Relaxed structures from a DFT study of atomic I adsorbed on Si-terminated C54-TiSi2(111) precovered with 8.8 Br per nm²

They can include metastable forms and reference structures, such as a clean host or a free molecule. Learned potentials proposed many of the starting structures, and made any amorphous part.

A slab (Br12ISi48Ti24), relaxed in rev-vdW-DF2 with the first 30 atoms held:
85
Lattice="11.8869 0 0 -3.2621 11.4608 0 0 0 22.5" pbc="T T F"
Si 0.07 2.651 6
Si 6.014 2.651 6
Si 2.945 6.471 6
Si 8.889 6.471 6
Si -0.123 10.292 6
Si 5.82 10.292 6
Si 3.042 1.896 6.934
Si 8.986 1.896 6.934
Si -0.026 5.716 6.934
Si 5.917 5.716 6.934
Si 2.849 9.536 6.934
Si 8.792 9.536 6.934
Ti 5.072 0.384 7.256
Ti 11.016 0.384 7.256
Ti 2.004 4.204 7.256
Ti 7.947 4.204 7.256
Ti -1.065 8.024 7.256
Ti 4.879 8.024 7.256
Ti -0.968 3.448 8.19
Ti 4.975 3.448 8.19
Ti 1.907 7.269 8.19
Ti 7.85 7.269 8.19
Ti -1.162 11.089 8.19
Ti 4.782 11.089 8.19
Si 1.062 1.936 8.512
Si 7.005 1.936 8.512
Si 3.937 5.757 8.512
Si 9.88 5.757 8.512
Si 0.868 9.577 8.512
Si 6.812 9.577 8.512
Si 9.911 1.231 9.409
Si 0.915 5.048 9.416
Si 6.84 5.011 9.405
Si -2.117 8.828 9.448
Si 3.778 8.87 9.406
Si 3.95 1.221 9.457
Si 5.728 7.292 9.624
Si 2.897 3.484 9.665
Si 8.829 3.497 9.749
Si 8.652 11.084 9.691
Si 2.683 11.17 9.672
Si -0.178 7.281 9.76
Si -0.002 2.695 10.464
Si 2.862 6.543 10.53
Si 5.961 2.716 10.628
Si -0.15 10.291 10.734
Si 5.833 10.388 10.716
Si 8.868 6.442 10.752
Ti 7.724 8.724 10.928
Ti 7.958 1.179 11.036
Ti 4.821 4.995 11.026
Ti 1.851 8.806 11.142
Ti 2 1.129 11.193
Ti -0.982 4.951 11.183
Si 6.723 6.497 11.844
Si 3.748 10.296 11.789
Ti 4.978 0.444 11.949
Ti 1.934 4.257 11.909
Ti 4.727 7.994 11.893
Ti 10.946 0.359 11.952
Si 3.902 2.762 11.977
Si -2.238 10.237 11.981
Ti 7.762 4.161 12.065
Si 1.027 6.562 12.101
Ti -1.22 7.907 12.121
Si 9.817 2.646 12.228
Si 0.302 2.451 12.771
Si 3.286 6.202 13.089
Si 6.997 9.45 13.217
Si 5.77 3.115 13.278
Br 7.175 0.441 13.571
Si 1.634 9.311 13.598
Br 3.024 0.468 13.69
Br -1.178 5.709 13.66
Si 8.728 8.011 13.853
Br 7.359 5.93 14.185
Br 5.212 8.657 14.418
Br 8.958 3.075 14.456
Br 1.302 3.504 14.591
Br -0.311 8.685 14.621
I 7.647 11.45 14.788
Br 3.268 6.123 15.397
Br 5.337 3.013 15.527
Br 2.442 9.909 15.679
Br 8.812 8.116 16.192

A slab (Br12ISi48Ti24), relaxed in rev-vdW-DF2 with the first 30 atoms held:
85
Lattice="11.8869 0 0 -3.2621 11.4608 0 0 0 22.5" pbc="T T F"
Si 0.07 2.651 6
Si 6.014 2.651 6
Si 2.945 6.471 6
Si 8.889 6.471 6
Si -0.123 10.292 6
Si 5.82 10.292 6
Si 3.042 1.896 6.934
Si 8.986 1.896 6.934
Si -0.026 5.716 6.934
Si 5.917 5.716 6.934
Si 2.849 9.536 6.934
Si 8.792 9.536 6.934
Ti 5.072 0.384 7.256
Ti 11.016 0.384 7.256
Ti 2.004 4.204 7.256
Ti 7.947 4.204 7.256
Ti -1.065 8.024 7.256
Ti 4.879 8.024 7.256
Ti -0.968 3.448 8.19
Ti 4.975 3.448 8.19
Ti 1.907 7.269 8.19
Ti 7.85 7.269 8.19
Ti -1.162 11.089 8.19
Ti 4.782 11.089 8.19
Si 1.062 1.936 8.512
Si 7.005 1.936 8.512
Si 3.937 5.757 8.512
Si 9.88 5.757 8.512
Si 0.868 9.577 8.512
Si 6.812 9.577 8.512
Si 3.988 1.227 9.432
Si 0.896 5.039 9.447
Si 6.839 5.025 9.441
Si 3.821 8.843 9.417
Si -2.132 8.851 9.438
Si 9.965 1.184 9.455
Si 8.809 3.443 9.699
Si 2.907 3.479 9.697
Si -0.169 7.314 9.678
Si 5.811 7.305 9.721
Si 2.692 11.109 9.684
Si 8.703 11.069 9.733
Si 2.896 6.538 10.531
Si -0.047 2.696 10.586
Si 5.89 2.684 10.637
Si 8.814 6.459 10.558
Si 5.883 10.321 10.786
Si -0.136 10.365 10.757
Ti 7.902 1.107 10.978
Ti 1.974 1.205 11.036
Ti 4.849 5.006 11.122
Ti 1.848 8.806 11.065
Ti -1.042 5.003 11.218
Ti 7.873 8.725 11.195
Ti 10.988 0.384 11.948
Ti 4.973 0.471 11.911
Ti 1.808 4.209 11.889
Ti -1.18 7.932 11.943
Si 3.757 10.2 11.851
Ti 7.806 4.13 11.977
Si 0.997 6.611 12.005
Ti 4.782 7.876 12.003
Si 9.79 2.583 12.086
Si 3.831 2.719 12.116
Si 6.84 6.44 12.104
Si -2.121 10.36 12.117
Si 3.182 6.173 13.113
Si 9.004 6.34 13.138
Si 0.678 1.956 13.25
Si 5.767 3.225 13.251
Br 7.022 0.395 13.553
Si 1.451 9.188 13.575
Br -0.082 4.313 13.66
Si 7.66 9.307 13.705
Br 0.349 11.27 14.133
Br 8.814 3.093 14.264
Br 6.766 11.443 14.322
Br -0.28 7.805 14.464
Br 5.643 8.119 14.498
Br 3.009 5.576 15.314
Br 8.825 6.128 15.449
Br 5.536 3.081 15.516
Br 2.631 9.23 15.539
Br 8.961 9.489 15.581
I 1.263 1.854 15.704

A slab (Br12ISi48Ti24), relaxed in rev-vdW-DF2 with the first 30 atoms held:
85
Lattice="11.8869 0 0 -3.2621 11.4608 0 0 0 22.5" pbc="T T F"
Si 0.07 2.651 6
Si 6.014 2.651 6
Si 2.945 6.471 6
Si 8.889 6.471 6
Si -0.123 10.292 6
Si 5.82 10.292 6
Si 3.042 1.896 6.934
Si 8.986 1.896 6.934
Si -0.026 5.716 6.934
Si 5.917 5.716 6.934
Si 2.849 9.536 6.934
Si 8.792 9.536 6.934
Ti 5.072 0.384 7.256
Ti 11.016 0.384 7.256
Ti 2.004 4.204 7.256
Ti 7.947 4.204 7.256
Ti -1.065 8.024 7.256
Ti 4.879 8.024 7.256
Ti -0.968 3.448 8.19
Ti 4.975 3.448 8.19
Ti 1.907 7.269 8.19
Ti 7.85 7.269 8.19
Ti -1.162 11.089 8.19
Ti 4.782 11.089 8.19
Si 1.062 1.936 8.512
Si 7.005 1.936 8.512
Si 3.937 5.757 8.512
Si 9.88 5.757 8.512
Si 0.868 9.577 8.512
Si 6.812 9.577 8.512
Si 3.99 1.228 9.432
Si 0.897 5.039 9.446
Si 6.836 5.028 9.441
Si -2.131 8.846 9.44
Si 3.817 8.841 9.416
Si 9.968 1.182 9.453
Si 8.807 3.444 9.699
Si 2.906 3.476 9.694
Si -0.164 7.313 9.689
Si 5.806 7.307 9.714
Si 2.691 11.11 9.681
Si 8.706 11.063 9.735
Si 2.877 6.531 10.535
Si -0.044 2.695 10.58
Si 5.889 2.687 10.636
Si 8.819 6.453 10.563
Si 5.887 10.323 10.782
Si -0.131 10.359 10.762
Ti 7.904 1.113 10.971
Ti 1.974 1.2 11.029
Ti 4.839 5.006 11.118
Ti 1.858 8.809 11.082
Ti -1.034 4.994 11.211
Ti 7.875 8.725 11.199
Si 3.764 10.214 11.841
Ti 10.99 0.377 11.948
Ti 4.975 0.475 11.909
Ti 1.808 4.218 11.882
Ti 7.804 4.134 11.977
Ti -1.193 7.921 11.95
Ti 4.774 7.885 11.995
Si 9.791 2.584 12.077
Si 3.826 2.718 12.115
Si 6.818 6.437 12.078
Si 0.987 6.626 12.052
Si -2.111 10.355 12.128
Si 3.189 6.173 13.117
Si 8.952 6.383 13.15
Si 0.69 1.947 13.223
Si 5.763 3.228 13.251
Br 7.046 0.425 13.529
Si 1.541 9.224 13.621
Br -0.063 4.276 13.667
Si 7.666 9.332 13.709
Br 0.383 11.281 14.148
Br 10.038 0.016 14.326
Br 8.825 3.123 14.262
Br 5.627 8.158 14.468
I -0.254 7.66 14.65
Br 3.07 5.595 15.331
Br 1.278 1.797 15.425
Br 5.533 3.05 15.515
Br 8.6 6.153 15.457
Br 2.731 9.347 15.594
Br 8.935 9.529 15.616

A slab (Br12ISi48Ti24), relaxed in rev-vdW-DF2 with the first 30 atoms held:
85
Lattice="11.8869 0 0 -3.2621 11.4608 0 0 0 22.5" pbc="T T F"
Si 0.07 2.651 6
Si 6.014 2.651 6
Si 2.945 6.471 6
Si 8.889 6.471 6
Si -0.123 10.292 6
Si 5.82 10.292 6
Si 3.042 1.896 6.934
Si 8.986 1.896 6.934
Si -0.026 5.716 6.934
Si 5.917 5.716 6.934
Si 2.849 9.536 6.934
Si 8.792 9.536 6.934
Ti 5.072 0.384 7.256
Ti 11.016 0.384 7.256
Ti 2.004 4.204 7.256
Ti 7.947 4.204 7.256
Ti -1.065 8.024 7.256
Ti 4.879 8.024 7.256
Ti -0.968 3.448 8.19
Ti 4.975 3.448 8.19
Ti 1.907 7.269 8.19
Ti 7.85 7.269 8.19
Ti -1.162 11.089 8.19
Ti 4.782 11.089 8.19
Si 1.062 1.936 8.512
Si 7.005 1.936 8.512
Si 3.937 5.757 8.512
Si 9.88 5.757 8.512
Si 0.868 9.577 8.512
Si 6.812 9.577 8.512
Si 9.919 1.231 9.416
Si 0.927 5.032 9.425
Si 6.847 5.002 9.398
Si -2.118 8.82 9.437
Si 3.796 8.846 9.427
Si 3.959 1.216 9.463
Si 2.927 3.471 9.71
Si 8.818 3.48 9.737
Si -0.162 7.268 9.729
Si 5.803 7.277 9.703
Si 8.631 11.091 9.671
Si 2.698 11.16 9.651
Si -0.01 2.701 10.459
Si 2.831 6.576 10.53
Si 5.913 2.722 10.728
Si 8.73 6.365 10.653
Si -0.153 10.318 10.714
Si 5.865 10.38 10.796
Ti 4.825 5.061 10.921
Ti 7.942 1.181 11.007
Ti 7.808 8.715 11.111
Ti 2.029 1.213 11.218
Ti -1.024 4.966 11.167
Ti 1.804 8.808 11.199
Si 3.703 10.302 11.779
Ti 4.939 0.415 11.873
Ti 10.986 0.43 11.948
Ti 1.97 4.271 11.904
Ti -1.277 7.924 11.928
Ti 4.733 8.001 11.9
Si -2.23 10.337 11.892
Ti 7.757 4.101 12.087
Si 0.956 6.545 12.115
Si 9.836 2.655 12.215
Si 6.683 6.34 12.22
Si 4.083 2.93 12.28
Si 0.29 2.564 12.791
Si 3.352 6.211 12.939
Si 6.803 9.752 13.116
Si 8.2 7.601 13.423
Br 7.025 0.596 13.479
Br -1.644 5.871 13.521
Br 3.172 0.719 13.666
Si 5.696 3.617 13.934
Si 1.353 8.931 13.885
Br -1.095 9.211 14.272
Br 8.898 3.155 14.43
Br 5.061 8.94 14.424
Br 1.259 3.602 14.65
Br 7.659 11.376 14.635
I 4.491 5.477 15.343
Br 1.273 7.043 15.284
Br 8.1 7.521 15.694
Br 1.99 10.254 15.693
Br 5.852 2.406 15.938

A slab (Br12ISi48Ti24), relaxed in rev-vdW-DF2 with the first 30 atoms held:
85
Lattice="11.8869 0 0 -3.2621 11.4608 0 0 0 22.5" pbc="T T F"
Si 0.07 2.651 6
Si 6.014 2.651 6
Si 2.945 6.471 6
Si 8.889 6.471 6
Si -0.123 10.292 6
Si 5.82 10.292 6
Si 3.042 1.896 6.934
Si 8.986 1.896 6.934
Si -0.026 5.716 6.934
Si 5.917 5.716 6.934
Si 2.849 9.536 6.934
Si 8.792 9.536 6.934
Ti 5.072 0.384 7.256
Ti 11.016 0.384 7.256
Ti 2.004 4.204 7.256
Ti 7.947 4.204 7.256
Ti -1.065 8.024 7.256
Ti 4.879 8.024 7.256
Ti -0.968 3.448 8.19
Ti 4.975 3.448 8.19
Ti 1.907 7.269 8.19
Ti 7.85 7.269 8.19
Ti -1.162 11.089 8.19
Ti 4.782 11.089 8.19
Si 1.062 1.936 8.512
Si 7.005 1.936 8.512
Si 3.937 5.757 8.512
Si 9.88 5.757 8.512
Si 0.868 9.577 8.512
Si 6.812 9.577 8.512
Si 3.995 1.228 9.407
Si 9.891 1.246 9.432
Si 0.933 5.02 9.418
Si 6.843 5.009 9.411
Si 3.767 8.881 9.448
Si -2.156 8.867 9.473
Si 8.849 3.519 9.65
Si 5.697 7.302 9.606
Si 2.901 3.474 9.726
Si -0.136 7.28 9.72
Si 2.714 11.141 9.709
Si 8.622 11.148 9.697
Si -0.129 10.372 10.541
Si 5.898 2.637 10.554
Si 0.039 2.677 10.628
Si 8.932 6.524 10.641
Si 5.751 10.353 10.609
Si 2.831 6.441 10.654
Ti 2.081 1.177 11.035
Ti -0.982 5.002 11.102
Ti 7.954 1.197 11.207
Ti 4.895 4.902 11.166
Ti 1.805 8.778 11.151
Ti 7.793 8.872 11.27
Si 6.819 6.519 11.701
Ti 7.782 4.182 11.849
Ti 4.738 8.014 11.835
Si 9.861 2.783 11.924
Ti -1.164 8.038 11.933
Ti 5.011 0.364 11.966
Ti 10.929 0.434 11.978
Ti 1.825 4.085 12.001
Si -2.099 10.451 12.083
Si 3.709 10.267 12.182
Si 3.886 2.632 12.308
Si 0.95 6.495 12.259
Si 6.124 2.68 13.101
Si 0.128 10.107 13.093
Si -0.158 3.087 13.309
Si 6.138 9.588 13.285
Si -1.439 5.542 13.508
Si 2.598 7.618 13.508
Br 4.59 6.067 13.589
Br 8.958 0.555 13.699
Br 8.845 8.042 13.664
Br 0.415 0.04 14.17
Br 8.323 4.802 14.32
Br 2.75 11.073 14.328
Br 2.715 3.389 14.411
Br 6.026 2.811 15.444
Br -0.173 10.039 15.403
Br 6.3 9.192 15.531
Br -0.709 2.83 15.555
I -0.484 6.402 15.626
Br 2.764 7.869 15.739

A slab (Br12Si48Ti24), relaxed in rev-vdW-DF2 with the first 30 atoms held:
84
Lattice="11.8869 0 0 -3.2621 11.4608 0 0 0 22.5" pbc="T T F"
Si 0.07 2.651 6
Si 6.014 2.651 6
Si 2.945 6.471 6
Si 8.889 6.471 6
Si -0.123 10.292 6
Si 5.82 10.292 6
Si 3.042 1.896 6.934
Si 8.986 1.896 6.934
Si -0.026 5.716 6.934
Si 5.917 5.716 6.934
Si 2.849 9.536 6.934
Si 8.792 9.536 6.934
Ti 5.072 0.384 7.256
Ti 11.016 0.384 7.256
Ti 2.004 4.204 7.256
Ti 7.947 4.204 7.256
Ti -1.065 8.024 7.256
Ti 4.879 8.024 7.256
Ti -0.968 3.448 8.19
Ti 4.975 3.448 8.19
Ti 1.907 7.269 8.19
Ti 7.85 7.269 8.19
Ti -1.162 11.089 8.19
Ti 4.782 11.089 8.19
Si 1.062 1.936 8.512
Si 7.005 1.936 8.512
Si 3.937 5.757 8.512
Si 9.88 5.757 8.512
Si 0.868 9.577 8.512
Si 6.812 9.577 8.512
Si 3.985 1.23 9.439
Si 9.932 1.184 9.437
Si 6.836 5.045 9.426
Si 0.924 5.053 9.419
Si -2.136 8.832 9.447
Si 3.801 8.847 9.435
Si 2.922 3.481 9.709
Si 8.807 3.454 9.685
Si -0.159 7.299 9.708
Si 5.796 7.306 9.708
Si 2.701 11.128 9.688
Si 8.681 11.055 9.716
Si 0.027 2.76 10.484
Si 5.906 2.696 10.627
Si 2.842 6.507 10.559
Si 8.797 6.454 10.587
Si -0.117 10.335 10.743
Si 5.847 10.318 10.767
Ti 7.929 1.151 11.021
Ti 1.98 1.169 11.054
Ti -1.044 5.001 11.064
Ti 4.835 5.007 11.111
Ti 7.841 8.729 11.196
Ti 1.838 8.772 11.162
Ti 10.953 0.337 11.949
Ti 4.974 0.47 11.917
Ti 1.87 4.222 11.936
Si 3.733 10.249 11.864
Ti 7.856 4.187 11.96
Ti -1.212 7.876 11.971
Ti 4.765 7.937 11.966
Si 9.877 2.648 12.078
Si 3.877 2.734 12.112
Si 6.778 6.447 12.08
Si 0.936 6.518 12.125
Si -2.135 10.327 12.057
Si 0.364 2.312 12.792
Si 3.2 6.252 13.136
Si 5.859 3.209 13.231
Si 8.846 6.544 13.224
Br 7.047 0.439 13.601
Si 1.346 9.257 13.653
Si 7.666 9.43 13.696
Br 0.161 11.402 14.074
Br 9.124 3.416 14.248
Br 10.112 0.191 14.367
Br 5.531 8.454 14.432
Br -0.33 7.788 14.529
Br 1.163 3.557 14.578
Br 3.283 5.968 15.417
Br 5.585 3.132 15.496
Br 8.349 6.346 15.49
Br 9.014 9.652 15.547
Br 2.454 9.466 15.642
